Relaxed structures from a DFT study of the aqueous equilibrium [Al(H2O)6]³⁺ + NCS⁻ ⇌ [Al(NCS)(H2O)5]²⁺ + H2O; ligand, in any protonation state: thiocyanate

They can include metastable forms and fragments. Learned potentials proposed many of the starting structures.

A dissolved species (1 Al, 1 C, 10 H, 1 N, 5 O and 1 S atoms, charge +2, singlet), relaxed in B3LYP-D4 in a continuum of water:
19
pbc="F F F"
Al -0.081 -0.028 -0.049
S 4.032 2.172 -0.143
C 2.613 1.418 -0.106
N 1.568 0.862 -0.08
O -0.757 0.957 -1.566
O 0.56 -1.374 -1.249
O -1.765 -0.971 -0.026
O -0.834 1.288 1.117
O 0.377 -1.142 1.47
H 0.107 -2.224 -1.375
H 0.469 -0.729 2.346
H -2.039 -1.481 0.756
H -0.898 0.507 -2.416
H -0.277 1.917 1.607
H -2.565 -0.605 -0.44
H 1.094 -1.794 1.385
H 1.509 -1.507 -1.413
H -1.474 1.606 -1.456
H -1.641 1.129 1.637

A dissolved species (1 Al, 1 C, 10 H, 1 N, 5 O and 1 S atoms, charge +2, singlet), relaxed in B3LYP-D4 in a continuum of water:
19
pbc="F F F"
Al -0.024 0.042 0.031
S -2.207 -4.066 -0.335
C -1.452 -2.652 -0.207
N -0.896 -1.611 -0.113
O 0.819 -0.13 -1.701
O -0.785 0.392 1.773
O 0.845 1.762 0.186
O -1.506 0.955 -0.767
O 1.49 -0.775 0.872
H 1.777 -0.283 -1.774
H 0.558 0.443 -2.442
H -0.241 0.285 2.573
H -1.369 1.156 1.917
H 0.984 2.183 1.052
H 1.591 2.009 -0.386
H -2.166 0.481 -1.301
H -1.429 1.86 -1.114
H 2.347 -0.321 0.943
H 1.661 -1.729 0.793

A dissolved species with 12 outer waters (1 Al, 1 C, 34 H, 1 N, 17 O and 1 S atoms, charge +2, singlet), relaxed in B3LYP-D4 in a continuum of water:
55
pbc="F F F"
Al -0.149 -0.697 -0.663
S -3.698 -3.624 -1.533
C -2.369 -2.739 -1.28
N -1.422 -2.062 -1.089
O 0.446 -0.596 -2.476
O -0.763 -0.744 1.189
O 1.082 0.664 -0.179
O -1.475 0.649 -1.092
O 1.193 -2 -0.256
H 1.295 -1.065 -2.698
H 0.462 0.299 -2.928
H -0.155 -0.436 1.919
H -1.661 -0.344 1.375
H 0.914 1.304 0.57
H 1.628 1.167 -0.839
H -2.412 0.339 -1.171
H -1.522 1.451 -0.507
H 1.818 -1.781 0.502
H 0.901 -2.951 -0.113
O 0.626 1.784 -3.62
H -0.176 2.317 -3.51
H 1.28 2.161 -2.987
O -1.414 -3.41 1.992
H -1.192 -2.482 1.762
H -1.179 -3.5 2.928
O -4.109 -0.12 -0.955
H -4.357 -1.028 -1.205
H -4.796 0.451 -1.336
O 2.744 -1.483 1.811
H 3.556 -1.002 1.589
H 2.2 -0.85 2.335
O -1.86 2.593 0.752
H -2.452 1.965 1.228
H -2.395 3.375 0.551
O -3.166 0.344 1.593
H -3.674 0.123 0.777
H -3.711 0.071 2.346
O 2.497 2.353 -1.69
H 2.516 3.103 -1.048
H 3.42 2.167 -1.918
O 0.694 2.51 1.702
H 1.251 3.216 1.306
H -0.239 2.708 1.448
O 0.923 0.165 3.052
H 0.925 1.112 2.777
H 0.684 0.145 3.991
O 0.375 -4.466 0.223
H 1.052 -4.994 0.672
H -0.28 -4.224 0.926
O 2.332 4.279 0.285
H 3.169 4.529 0.71
H 1.929 5.12 0.015
O 2.68 -2.059 -2.719
H 3.513 -1.562 -2.741
H 2.518 -2.241 -1.773
